Relaxed surfaces of IrMg2O4 (Imma)

Miller indices refer to the conventional cell with roughly a = 6.0 Å, b = 6.1 Å, c = 8.5 Å. A slab's termination, or an adsorbate's site, needn't be the most stable one. Unless it was free, the lattice is the bulk crystal's, which may come from another functional.

A (110) slab (8 Ir, 16 Mg and 32 O atoms, net moment 2.1 μB), relaxed in r2SCAN with the first 28 atoms held:
56
Lattice="6.0193 0 0 0.1804 6.0165 0 0 0 30.4283" pbc="T T F"
Mg 5.614 1.232 11.421
O 4.177 4.045 12.358
O 1.384 4.127 12.42
Ir 2.699 2.619 12.486
Mg 2.788 5.627 12.487
O 4.014 1.111 12.553
O 1.22 1.192 12.618
Mg 5.804 4.004 13.552
O 2.552 2.485 14.486
Ir 1.081 1.05 14.618
Mg 4.091 1.05 14.617
O 2.73 5.707 14.551
O 5.633 2.409 14.685
O 5.811 5.631 14.746
Mg 2.56 4.111 15.683
O 0.943 0.907 16.62
O 4.169 0.989 16.681
Mg 5.574 2.489 16.749
Ir 5.665 5.498 16.747
O 0.96 3.99 16.814
O 4.186 4.071 16.879
Mg 2.57 0.866 17.813
O 5.518 5.364 18.748
O 5.515 2.568 18.813
Mg 1.038 3.929 18.878
Ir 4.047 3.928 18.88
O 2.58 5.288 18.946
O 2.577 2.493 19.007
O 1.292 0.956 8.064
O 4.396 1.14 8.081
Mg 2.756 5.2 8.075
O 1.184 4.112 8.204
Ir 5.933 5.713 8.214
Mg 5.853 2.581 8.277
O 4.47 4.256 8.253
Mg 2.829 1.381 9.286
O 2.807 5.583 10.184
O 5.773 5.559 10.166
O 5.807 2.755 10.269
Ir 4.327 4.179 10.324
Mg 1.259 4.144 10.375
O 2.835 2.829 10.504
Mg 5.289 0.978 19.921
O 3.908 3.76 20.896
O 1.098 3.88 20.95
Ir 2.406 2.362 21.021
Mg 2.537 5.321 21.008
O 3.71 0.823 21.051
O 0.95 0.943 21.116
Mg 5.55 3.801 22.184
Ir 0.734 0.734 23.04
O 2.25 2.13 22.955
Mg 3.837 0.811 23.073
O 2.362 5.573 23.106
O 5.409 2.086 23.165
O 5.493 5.473 23.223

A (211) slab (20 Ir, 40 Mg and 80 O atoms), relaxed in r2SCAN with the first 50 atoms held:
140
Lattice="10.5938 0 0 -3.7041 11.373 0 0 0 27.0919" pbc="T T F"
Mg 3.477 4.249 11.221
Mg 1.625 9.936 11.221
Mg 2.584 0.787 11.504
Ir 7.883 0.787 11.504
Mg 6.956 3.63 11.504
Mg 0.732 6.474 11.504
Ir 6.03 6.473 11.504
Mg 5.104 9.316 11.504
Mg -0.159 3.013 11.788
Mg -2.011 8.7 11.788
O 7.731 5.525 12.009
O 5.879 11.212 12.009
O 8.572 2.538 12.186
O 2.426 5.552 12.247
O 6.72 8.224 12.186
O 0.574 11.238 12.247
O 3.473 2.533 12.284
O 1.621 8.22 12.284
Ir 5.169 1.575 12.785
Ir 3.317 7.261 12.785
O 6.864 0.617 13.286
O 6.06 3.284 13.323
O 5.012 6.303 13.286
O 4.208 8.971 13.323
O 1.768 0.611 13.383
O -0.084 6.297 13.383
O 0.759 3.309 13.561
O -1.093 8.995 13.561
Mg 10.499 0.137 13.782
Mg 8.647 5.824 13.782
Ir 2.458 2.361 14.066
Mg 7.754 2.362 14.066
Mg 1.532 5.204 14.066
Ir 0.606 8.048 14.066
Mg 5.902 8.048 14.066
Mg -0.32 10.891 14.066
Mg 5.011 4.588 14.35
Mg 3.159 10.274 14.35
O 4.159 1.413 14.571
O 2.307 7.1 14.571
O 3.148 4.112 14.748
O 1.296 9.799 14.748
O 9.447 1.44 14.808
O 8.643 4.108 14.845
O 7.595 7.126 14.808
O 6.791 9.794 14.845
Ir -0.255 3.149 15.347
Ir -2.108 8.836 15.347
O 1.439 2.191 15.847
O -0.413 7.878 15.847
O 1.912 4.939 7.319
O 0.06 10.626 7.319
O 6.59 0.489 8.018
Ir 3.622 4.707 7.98
O 4.738 6.176 8.018
Ir 1.77 10.394 7.98
O 5.076 3.446 8.323
O 3.224 9.132 8.323
O 0.173 3.077 8.361
O -1.679 8.763 8.361
O 0.996 0.101 8.549
O -0.856 5.788 8.549
Mg 8.991 2.699 8.891
Ir 0.833 4.808 8.944
Mg 7.139 8.386 8.891
Ir -1.019 10.495 8.944
Mg 1.708 1.979 8.991
Mg 6.161 4.936 9.016
Mg -0.144 7.665 8.991
Mg 4.309 10.623 9.016
Mg 5.208 1.686 9.178
Mg 3.355 7.372 9.178
O 2.574 3.76 9.403
O 0.722 9.446 9.403
O 3.388 0.941 9.54
O 1.536 6.627 9.54
O 7.782 3.972 9.627
O 5.93 9.659 9.627
O 8.875 0.944 9.697
O 7.023 6.631 9.697
Ir -1.835 5.67 10.232
Ir -3.687 11.357 10.232
O 0.898 1.688 10.827
O -0.109 4.699 10.75
O -0.954 7.375 10.827
O -1.961 10.386 10.75
O 5.336 4.737 10.857
O 3.484 10.424 10.857
O 6.177 1.74 10.985
O 4.325 7.427 10.985
O 6.951 2.125 15.94
O 0.614 4.869 15.905
O 5.099 7.811 15.94
O -1.238 10.556 15.905
O 5.907 4.906 16.112
O 4.055 10.592 16.112
Mg 5.069 1.763 16.348
Mg 3.217 7.45 16.348
Ir 7.619 3.901 16.584
Mg 2.26 3.952 16.641
Mg 0.407 9.639 16.641
Ir 5.767 9.587 16.584
Mg 8.617 1.062 16.682
Mg 6.765 6.749 16.682
Mg 1.501 0.541 16.981
Mg -0.351 6.228 16.981
O 9.354 2.931 17.115
O 7.502 8.618 17.115
O 3.936 3.072 17.265
O 2.084 8.758 17.265
O 5.001 0.02 17.403
O 8.418 5.614 17.415
O 3.149 5.707 17.404
O 6.566 11.3 17.415
Ir 4.882 4.731 17.856
Ir 3.03 10.417 17.856
O 6.496 3.656 18.205
O 4.644 9.343 18.205
O 7.827 0.622 18.614
O 5.975 6.309 18.614
O 2.403 0.855 18.745
O 1.45 3.808 18.667
O 0.551 6.542 18.745
O -0.402 9.495 18.667
Mg -0.512 3.586 18.84
Mg -2.364 9.273 18.84
Mg 3.198 2.685 19.106
Mg 7.532 5.111 19.141
Mg 1.346 8.372 19.106
Mg 5.68 10.797 19.141
Ir 2.255 5.662 19.152
Ir 0.403 11.348 19.152
Mg 6.963 2.191 19.446
Mg 5.11 7.877 19.446
O 3.891 4.567 19.545
O 2.039 10.253 19.545
O 4.911 1.647 19.707
O 3.059 7.334 19.707
O 8.466 3.57 19.895
O 6.614 9.257 19.895
